Relaxed surfaces of Mn2ReB (Cmcm)

Miller indices refer to the conventional cell with roughly a = 2.8 Å, b = 8.9 Å, c = 6.9 Å. A slab's termination, or an adsorbate's site, needn't be the most stable one. Unless it was free, the lattice is the bulk crystal's, which may come from another functional.

A (130) slab (12 B, 24 Mn and 12 Re atoms, net moment 1.1 μB), relaxed in r2SCAN:
48
Lattice="6.1531 0 0 0 6.9719 0 0 0 26.0214" pbc="T T F"
B 4.261 1.773 7.351
Mn 2.525 0.409 7.603
Mn 2.388 3.098 7.625
Re 0.147 1.556 7.733
Mn 4.884 3.869 7.87
Mn 4.82 6.577 7.945
Re 1.013 5.347 8.406
B 3.193 5.223 8.479
B 1.89 1.723 9.355
Re 4.123 1.763 9.587
Mn 0.278 3.121 9.747
Mn 0.252 0.359 9.867
Mn 2.599 3.847 10.074
Mn 2.631 6.631 10.081
Re 4.853 5.214 10.3
B 0.982 5.243 10.561
B 5.785 1.761 11.369
Re 1.899 1.74 11.625
Mn 4.194 0.36 11.831
Mn 4.18 3.13 11.838
Mn 0.368 3.857 12.116
Mn 0.369 6.597 12.154
Re 2.647 5.238 12.378
B 4.905 5.225 12.612
B 3.555 1.739 13.409
Re 5.812 1.752 13.644
Mn 1.938 0.372 13.905
Mn 1.938 3.111 13.867
Mn 4.265 3.846 14.191
Mn 4.28 6.616 14.184
Re 0.407 5.226 14.397
B 2.674 5.247 14.653
B 1.325 1.757 15.461
Re 3.607 1.728 15.722
Mn 5.861 0.361 15.948
Mn 5.828 3.145 15.94
Mn 2.054 3.845 16.155
Mn 2.029 6.607 16.274
Re 4.337 5.249 16.435
B 0.416 5.209 16.666
B 5.266 1.737 17.542
Re 1.294 1.861 17.616
Mn 3.64 3.091 18.076
Mn 3.576 0.383 18.152
Re 2.16 5.042 18.289
Mn 5.935 3.895 18.418
Mn 6.072 6.584 18.396
B 4.199 5.259 18.67
